Relaxed surfaces of MgFeCoO4 (Imma)

Miller indices refer to the conventional cell with roughly a = 5.7 Å, b = 5.8 Å, c = 8.2 Å. A slab's termination, or an adsorbate's site, needn't be the most stable one. Unless it was free, the lattice is the bulk crystal's, which may come from another functional.

A (110) slab with CO added as an adsorbate (1 C, 8 Co, 8 Fe, 8 Mg and 33 O atoms), relaxed in r2SCAN with the first 15 atoms held:
58
Lattice="8.1813 0 0 0 8.2241 0 0 0 22.5013" pbc="T T F"
O 4.183 2.305 6.81
O 4.024 6.035 6.826
O 8.05 6.313 6.771
Fe 5.819 6.455 6.79
O 8.096 1.82 6.871
Mg 6.152 2.163 6.909
O 6.06 4.299 6.912
Mg 1.957 6.19 6.915
O 1.876 8.186 6.945
Co 0.019 0.047 7.021
O 6.253 0.06 6.988
Co 4.084 4.122 7.059
O 2.247 4.189 7.15
Fe 3.044 1.172 7.774
Fe 7.4 5.062 8.014
O 6.078 6.315 8.808
Co 6.124 0.041 8.936
O 8.048 0.004 8.947
O 6.25 1.948 8.945
Mg 0.115 2.043 8.869
O 2.03 6.051 8.928
O 4.202 0.045 8.973
O 2.097 2.222 9.023
Co 2.117 4.142 9.022
O 4.027 4.205 8.953
Mg 4 6.252 8.997
O 0.221 4.035 9.166
Fe 5.167 3.043 9.972
Fe 1.033 7.154 10.018
O 5.991 8.157 10.833
Co 4.089 0.032 10.972
O 2.176 0.088 11.041
Mg 2.189 2.138 11.002
O 6.337 4.115 11.048
O 2.004 4.158 11.025
O 8.133 6.058 11.048
O 4.111 6.335 10.972
O 4.164 1.939 11.056
Co 0.081 4.146 11.063
Mg 6.089 6.161 11.132
O 0.13 2.206 11.195
Fe 7.013 0.977 11.969
Fe 3.16 5.284 12.217
O 3.956 0.072 12.843
Co 2.121 0.009 12.933
O 4.327 4.076 13.048
Co 6.186 4.156 12.972
O 8.135 4.169 13.003
O 0.14 0.173 13.092
Mg 4.244 2.076 13.059
O 6.289 5.927 13.131
Mg 0.053 6.272 13.074
O 2.196 1.919 13.165
O 6.298 2.192 13.217
O 2.022 6.417 13.188
Fe 0.412 2.36 13.318
C 7.928 1.898 15.374
O 7.415 1.493 16.289

A (110) slab with CO added as an adsorbate (1 C, 8 Co, 8 Fe, 8 Mg and 33 O atoms), relaxed in r2SCAN with the first 15 atoms held:
58
Lattice="8.1813 0 0 0 8.2241 0 0 0 22.5013" pbc="T T F"
O 4.183 2.305 6.81
O 4.024 6.035 6.826
O 8.05 6.313 6.771
Fe 5.819 6.455 6.79
O 8.096 1.82 6.871
Mg 6.152 2.163 6.909
O 6.06 4.299 6.912
Mg 1.957 6.19 6.915
O 1.876 8.186 6.945
Co 0.019 0.047 7.021
O 6.253 0.06 6.988
Co 4.084 4.122 7.059
O 2.247 4.189 7.15
Fe 3.044 1.172 7.774
Fe 7.4 5.062 8.014
O 6.076 6.315 8.807
Co 6.121 0.041 8.933
O 8.047 0.005 8.948
O 6.249 1.948 8.948
Mg 0.118 2.043 8.867
O 2.03 6.051 8.927
O 4.2 0.048 8.973
O 2.102 2.223 9.028
Co 2.119 4.143 9.022
O 4.029 4.202 8.956
Mg 3.998 6.252 8.996
O 0.223 4.035 9.162
Fe 5.163 3.036 9.984
Fe 1.036 7.157 10.017
O 5.98 8.146 10.829
Co 4.085 0.031 10.978
O 2.176 0.093 11.04
Mg 2.21 2.141 11.008
O 6.339 4.115 11.046
O 2.004 4.159 11.023
O 8.131 6.06 11.041
O 4.104 6.334 10.971
O 4.179 1.939 11.096
Co 0.082 4.155 11.057
Mg 6.085 6.154 11.121
O 0.129 2.203 11.181
Fe 6.999 0.941 11.971
Fe 3.162 5.281 12.222
O 3.95 0.065 12.846
Co 2.11 0.003 12.933
O 4.331 4.072 13.047
Co 6.187 4.163 12.971
O 8.136 4.192 13.001
O 0.137 0.159 13.073
Mg 4.229 2.072 13.143
O 6.28 5.936 13.121
Mg 0.047 6.278 13.075
O 2.151 1.915 13.17
O 6.386 2.2 13.23
Fe 0.364 2.363 13.202
O 2.02 6.412 13.189
C 4.573 1.353 15.402
O 4.902 0.804 16.325

A (110) slab with CO added as an adsorbate (1 C, 8 Co, 8 Fe, 8 Mg and 33 O atoms), relaxed in r2SCAN with the first 15 atoms held:
58
Lattice="8.1813 0 0 0 8.2241 0 0 0 22.5013" pbc="T T F"
O 4.183 2.305 6.81
O 4.024 6.035 6.826
O 8.05 6.313 6.771
Fe 5.819 6.455 6.79
O 8.096 1.82 6.871
Mg 6.152 2.163 6.909
O 6.06 4.299 6.912
Mg 1.957 6.19 6.915
O 1.876 8.186 6.945
Co 0.019 0.047 7.021
O 6.253 0.06 6.988
Co 4.084 4.122 7.059
O 2.247 4.189 7.15
Fe 3.044 1.172 7.774
Fe 7.4 5.062 8.014
O 6.079 6.32 8.812
Co 6.128 0.047 8.934
O 6.253 1.942 8.941
Mg 0.118 2.052 8.87
O 4.03 4.215 8.946
O 2.021 6.061 8.94
O 4.208 0.049 8.975
O 8.054 0.006 8.954
O 2.101 2.228 9.026
Co 2.12 4.149 9.023
Mg 3.988 6.261 8.995
O 0.229 4.046 9.163
Fe 5.18 3.051 9.978
Fe 1.033 7.166 10.04
O 6.005 8.14 10.843
Co 4.108 0.037 10.979
O 2.194 0.091 11.043
Mg 2.214 2.144 11.006
O 6.343 4.142 10.971
O 2.005 4.164 11.024
Mg 6.11 6.117 10.957
O 4.148 6.334 10.979
O 4.185 1.941 11.075
Co 0.076 4.164 11.064
O 8.11 6.087 11.103
O 0.137 2.22 11.189
Fe 7.025 0.961 11.973
Fe 3.174 5.262 12.196
Co 2.152 0.023 12.942
O 3.99 0.09 12.851
O 4.335 4.066 13.016
O 8.147 4.217 13.005
O 0.169 0.161 13.072
Mg 4.263 2.086 13.093
Co 6.22 4.122 13.092
Mg 0.16 6.306 13.091
O 2.178 1.926 13.169
O 6.378 2.213 13.227
Fe 0.386 2.385 13.236
O 2.094 6.425 13.188
O 6.313 6.041 13.466
C 6.155 5.214 14.526
O 6.086 5.405 15.694

A (110) slab with CO added as an adsorbate (1 C, 8 Co, 8 Fe, 8 Mg and 33 O atoms), relaxed in r2SCAN with the first 15 atoms held:
58
Lattice="8.1813 0 0 0 8.2241 0 0 0 22.5013" pbc="T T F"
O 4.183 2.305 6.81
O 4.024 6.035 6.826
O 8.05 6.313 6.771
Fe 5.819 6.455 6.79
O 8.096 1.82 6.871
Mg 6.152 2.163 6.909
O 6.06 4.299 6.912
Mg 1.957 6.19 6.915
O 1.876 8.186 6.945
Co 0.019 0.047 7.021
O 6.253 0.06 6.988
Co 4.084 4.122 7.059
O 2.247 4.189 7.15
Fe 3.044 1.172 7.774
Fe 7.4 5.062 8.014
O 6.075 6.316 8.807
Co 6.122 0.04 8.936
O 6.251 1.946 8.943
Mg 0.116 2.039 8.864
O 2.028 6.054 8.934
O 4.193 0.048 8.982
O 8.054 0.002 8.953
O 2.096 2.217 9.023
Co 2.117 4.14 9.02
O 4.027 4.206 8.954
Mg 3.997 6.256 8.995
O 0.221 4.03 9.158
Fe 5.168 3.042 9.968
Fe 1.058 7.172 10.043
O 5.981 8.151 10.831
Co 4.08 0.032 10.996
Mg 2.199 2.111 10.998
O 2.003 4.14 11.009
O 6.337 4.119 11.04
Co 0.08 4.151 11.049
O 8.135 6.059 11.03
O 4.112 6.339 10.971
O 2.164 0.082 11.135
O 4.175 1.94 11.063
Mg 6.09 6.157 11.112
O 0.12 2.202 11.177
Fe 6.993 0.947 11.979
Fe 3.16 5.259 12.184
O 4.01 0.094 12.863
O 4.341 4.085 13.048
Co 6.195 4.171 12.967
O 8.137 4.183 12.993
Co 2.165 0.028 13.087
O 0.14 0.203 13.1
O 2.192 1.969 13.14
Mg 4.266 2.107 13.061
O 6.292 5.944 13.111
Mg 0.051 6.285 13.055
O 2.012 6.362 13.141
O 6.353 2.209 13.219
Fe 0.388 2.36 13.188
C 2.359 8.077 14.827
O 2.54 7.9 15.934

A (110) slab with CO added as an adsorbate (1 C, 8 Co, 8 Fe, 8 Mg and 33 O atoms), relaxed in r2SCAN with the first 15 atoms held:
58
Lattice="8.1813 0 0 0 8.2241 0 0 0 22.5013" pbc="T T F"
O 4.183 2.305 6.81
O 4.024 6.035 6.826
O 8.05 6.313 6.771
Fe 5.819 6.455 6.79
O 8.096 1.82 6.871
Mg 6.152 2.163 6.909
O 6.06 4.299 6.912
Mg 1.957 6.19 6.915
O 1.876 8.186 6.945
Co 0.019 0.047 7.021
O 6.253 0.06 6.988
Co 4.084 4.122 7.059
O 2.247 4.189 7.15
Fe 3.044 1.172 7.774
Fe 7.4 5.062 8.014
O 6.081 6.315 8.804
Co 6.123 0.042 8.932
O 8.047 0.01 8.948
Mg 0.113 2.051 8.862
O 2.035 6.051 8.927
O 4.202 0.041 8.967
O 6.244 1.956 8.954
O 2.091 2.225 9.02
Co 2.118 4.145 9.023
O 4.038 4.2 8.953
Mg 4.006 6.247 8.993
O 0.212 4.041 9.178
Fe 5.192 3.064 10.012
Fe 1.037 7.157 10.012
O 5.986 8.14 10.823
Co 4.091 0.028 10.963
O 2.18 0.093 11.036
Mg 2.208 2.14 10.988
O 2.003 4.156 11.025
O 8.146 6.06 11.046
O 4.109 6.334 10.965
O 4.174 1.934 11.051
O 6.332 4.123 11.134
Co 0.076 4.156 11.083
Mg 6.09 6.141 11.146
O 0.132 2.206 11.19
Fe 6.996 0.943 11.963
Fe 3.153 5.283 12.2
O 3.966 0.071 12.834
Co 2.133 0.014 12.929
O 4.314 4.059 13.018
O 8.147 4.172 13.029
O 0.161 0.2 13.083
Mg 4.261 2.065 13.056
Co 6.209 4.156 13.118
O 6.314 6.018 13.114
Mg 0.071 6.299 13.07
O 2.194 1.923 13.164
O 6.343 2.166 13.212
Fe 0.396 2.326 13.201
O 2.036 6.421 13.183
C 6.027 4.484 14.827
O 5.841 4.791 15.905

A (110) slab with H2O added as an adsorbate (8 Co, 8 Fe, 2 H, 8 Mg and 33 O atoms, net moment 2 μB), relaxed in r2SCAN with the first 15 atoms held:
59
Lattice="8.1813 0 0 0 8.2241 0 0 0 22.5013" pbc="T T F"
O 4.183 2.305 6.81
O 4.024 6.035 6.826
O 8.05 6.313 6.771
Fe 5.819 6.455 6.79
O 8.096 1.82 6.871
Mg 6.152 2.163 6.909
O 6.06 4.299 6.912
Mg 1.957 6.19 6.915
O 1.876 8.186 6.945
Co 0.019 0.047 7.021
O 6.253 0.06 6.988
Co 4.084 4.122 7.059
O 2.247 4.189 7.15
Fe 3.044 1.172 7.774
Fe 7.4 5.062 8.014
O 6.078 6.318 8.807
Co 6.135 0.04 8.933
O 8.05 0.001 8.946
O 6.247 1.947 8.949
Mg 0.115 2.045 8.869
O 2.032 6.043 8.931
O 4.208 0.046 9
O 2.1 2.224 9.013
Co 2.113 4.139 9.016
O 4.026 4.195 8.955
Mg 4 6.24 8.993
O 0.219 4.038 9.161
Fe 5.16 3.035 9.984
Fe 1.03 7.137 10.044
O 6.007 8.157 10.827
Co 4.107 0.019 10.935
O 2.221 0.089 10.989
Mg 2.189 2.108 10.989
O 1.992 4.133 11.018
O 6.323 4.124 11.033
O 4.127 6.335 10.964
O 4.17 1.92 11.095
Co 0.067 4.164 11.068
O 8.144 6.056 11.073
Mg 6.141 6.164 11.099
O 0.134 2.221 11.18
Fe 7.005 1.006 11.958
Fe 3.104 5.265 12.156
O 4.038 0.032 12.9
O 4.274 4.091 13.014
Co 6.134 4.187 12.958
O 8.079 4.167 12.993
Co 2.051 8.209 12.996
O 0.134 0.283 13.102
Mg 4.242 2.118 13.104
O 6.172 5.975 13.09
O 1.984 6.441 13.079
O 2.196 1.847 13.201
O 6.291 2.221 13.206
H 4.532 7.483 13.243
Fe 0.388 2.356 13.271
Mg 8.145 6.238 13.527
O 0.253 6.397 15.385
H 7.766 6.479 16.066

A (110) slab with H2O added as an adsorbate (8 Co, 8 Fe, 2 H, 8 Mg and 33 O atoms), relaxed in r2SCAN with the first 15 atoms held:
59
Lattice="8.1813 0 0 0 8.2241 0 0 0 22.5013" pbc="T T F"
O 4.183 2.305 6.81
O 4.024 6.035 6.826
O 8.05 6.313 6.771
Fe 5.819 6.455 6.79
O 8.096 1.82 6.871
Mg 6.152 2.163 6.909
O 6.06 4.299 6.912
Mg 1.957 6.19 6.915
O 1.876 8.186 6.945
Co 0.019 0.047 7.021
O 6.253 0.06 6.988
Co 4.084 4.122 7.059
O 2.247 4.189 7.15
Fe 3.044 1.172 7.774
Fe 7.4 5.062 8.014
O 6.08 6.317 8.808
Co 6.127 0.043 8.938
O 8.05 0.007 8.947
Mg 0.115 2.046 8.861
O 6.254 1.95 8.945
O 2.03 6.051 8.929
O 4.205 0.047 8.971
O 2.092 2.222 9.022
Co 2.115 4.143 9.022
O 4.026 4.206 8.953
Mg 4.001 6.254 8.994
O 0.217 4.034 9.169
Fe 5.168 3.046 9.97
Fe 1.032 7.155 10.017
O 5.998 8.165 10.839
Co 4.093 0.033 10.969
O 2.178 0.089 11.038
O 4.164 1.941 11.05
Mg 2.192 2.137 10.996
O 2.002 4.156 11.026
O 8.132 6.058 11.044
O 4.114 6.338 10.968
Co 0.077 4.148 11.068
O 6.333 4.113 11.054
Mg 6.091 6.166 11.131
O 0.129 2.209 11.234
Fe 7.008 0.983 11.999
Fe 3.158 5.289 12.21
O 3.962 0.065 12.838
Co 2.128 0.003 12.93
O 4.319 4.087 13.046
Co 6.174 4.162 12.978
O 8.128 4.168 12.998
O 0.145 0.174 13.094
Mg 4.233 2.082 13.051
O 6.29 5.934 13.129
Mg 0.054 6.268 13.071
O 2.229 1.916 13.169
O 2.022 6.415 13.188
O 6.239 2.181 13.261
Fe 0.473 2.377 13.325
H 6.969 2.025 14.777
O 7.841 2.124 15.261
H 8.051 1.251 15.608

A (110) slab with H2O added as an adsorbate (8 Co, 8 Fe, 2 H, 8 Mg and 33 O atoms), relaxed in r2SCAN with the first 15 atoms held:
59
Lattice="8.1813 0 0 0 8.2241 0 0 0 22.5013" pbc="T T F"
O 4.183 2.305 6.81
O 4.024 6.035 6.826
O 8.05 6.313 6.771
Fe 5.819 6.455 6.79
O 8.096 1.82 6.871
Mg 6.152 2.163 6.909
O 6.06 4.299 6.912
Mg 1.957 6.19 6.915
O 1.876 8.186 6.945
Co 0.019 0.047 7.021
O 6.253 0.06 6.988
Co 4.084 4.122 7.059
O 2.247 4.189 7.15
Fe 3.044 1.172 7.774
Fe 7.4 5.062 8.014
O 6.076 6.316 8.806
Co 6.12 0.041 8.933
O 8.045 0.006 8.946
Mg 0.12 2.044 8.868
O 2.031 6.05 8.925
O 4.199 0.049 8.975
O 6.247 1.948 8.952
O 2.106 2.223 9.03
Co 2.121 4.142 9.022
O 4.03 4.198 8.957
Mg 3.999 6.25 8.993
O 0.225 4.035 9.159
Fe 5.158 3.03 9.994
Fe 1.034 7.156 10.012
O 5.979 8.144 10.829
Co 4.083 0.025 10.976
O 2.174 0.091 11.03
Mg 2.218 2.142 11.012
O 6.338 4.117 11.047
O 2.005 4.16 11.023
O 8.127 6.06 11.035
O 4.102 6.329 10.966
O 4.187 1.934 11.118
Co 0.082 4.158 11.052
Mg 6.083 6.154 11.119
O 0.132 2.209 11.169
Fe 7.001 0.955 11.952
Fe 3.161 5.28 12.222
O 3.934 0.044 12.838
Co 2.091 8.222 12.921
Co 6.185 4.17 12.97
O 8.135 4.207 12.995
O 0.124 0.152 13.057
O 4.333 4.072 13.052
O 6.27 5.946 13.124
Mg 0.04 6.281 13.069
O 2.138 1.908 13.158
Mg 4.214 2.07 13.204
O 6.417 2.21 13.233
Fe 0.358 2.379 13.195
O 2.012 6.409 13.184
H 4.506 0.314 14.701
O 4.53 1.188 15.14
H 5.458 1.323 15.358

A (110) slab (8 Co, 8 Fe, 8 Mg and 32 O atoms), relaxed in r2SCAN with the first 15 atoms held:
56
Lattice="8.1813 0 0 0 8.2241 0 0 0 22.5013" pbc="T T F"
O 4.183 2.305 6.81
O 4.024 6.035 6.826
O 8.05 6.313 6.771
Fe 5.819 6.455 6.79
O 8.096 1.82 6.871
Mg 6.152 2.163 6.909
O 6.06 4.299 6.912
Mg 1.957 6.19 6.915
O 1.876 8.186 6.945
Co 0.019 0.047 7.021
O 6.253 0.06 6.988
Co 4.084 4.122 7.059
O 2.247 4.189 7.15
Fe 3.044 1.172 7.774
Fe 7.4 5.062 8.014
O 6.078 6.316 8.807
Co 6.123 0.041 8.934
O 8.048 0.004 8.948
O 6.252 1.948 8.946
Mg 0.117 2.044 8.865
O 2.029 6.052 8.929
O 4.201 0.046 8.972
O 2.099 2.224 9.024
Co 2.118 4.144 9.022
O 4.028 4.205 8.954
Mg 3.999 6.252 8.997
O 0.221 4.036 9.166
Fe 5.169 3.044 9.975
Fe 1.035 7.156 10.022
O 5.984 8.148 10.832
Co 4.087 0.032 10.974
O 2.177 0.094 11.042
Mg 2.207 2.141 10.999
O 6.338 4.117 11.048
O 2.005 4.157 11.025
O 4.107 6.335 10.973
O 4.176 1.939 11.068
Co 0.082 4.153 11.063
O 8.133 6.06 11.051
Mg 6.087 6.156 11.131
O 0.128 2.203 11.19
Fe 6.987 0.952 11.982
Fe 3.161 5.284 12.223
O 3.956 0.078 12.846
Co 2.12 0.012 12.937
O 4.331 4.073 13.045
Co 6.189 4.16 12.976
O 8.134 4.173 13.009
O 0.141 0.189 13.088
Mg 4.249 2.077 13.083
O 6.288 5.933 13.126
Mg 0.052 6.276 13.088
O 2.181 1.924 13.173
O 6.341 2.199 13.229
Fe 0.385 2.344 13.209
O 2.021 6.42 13.184
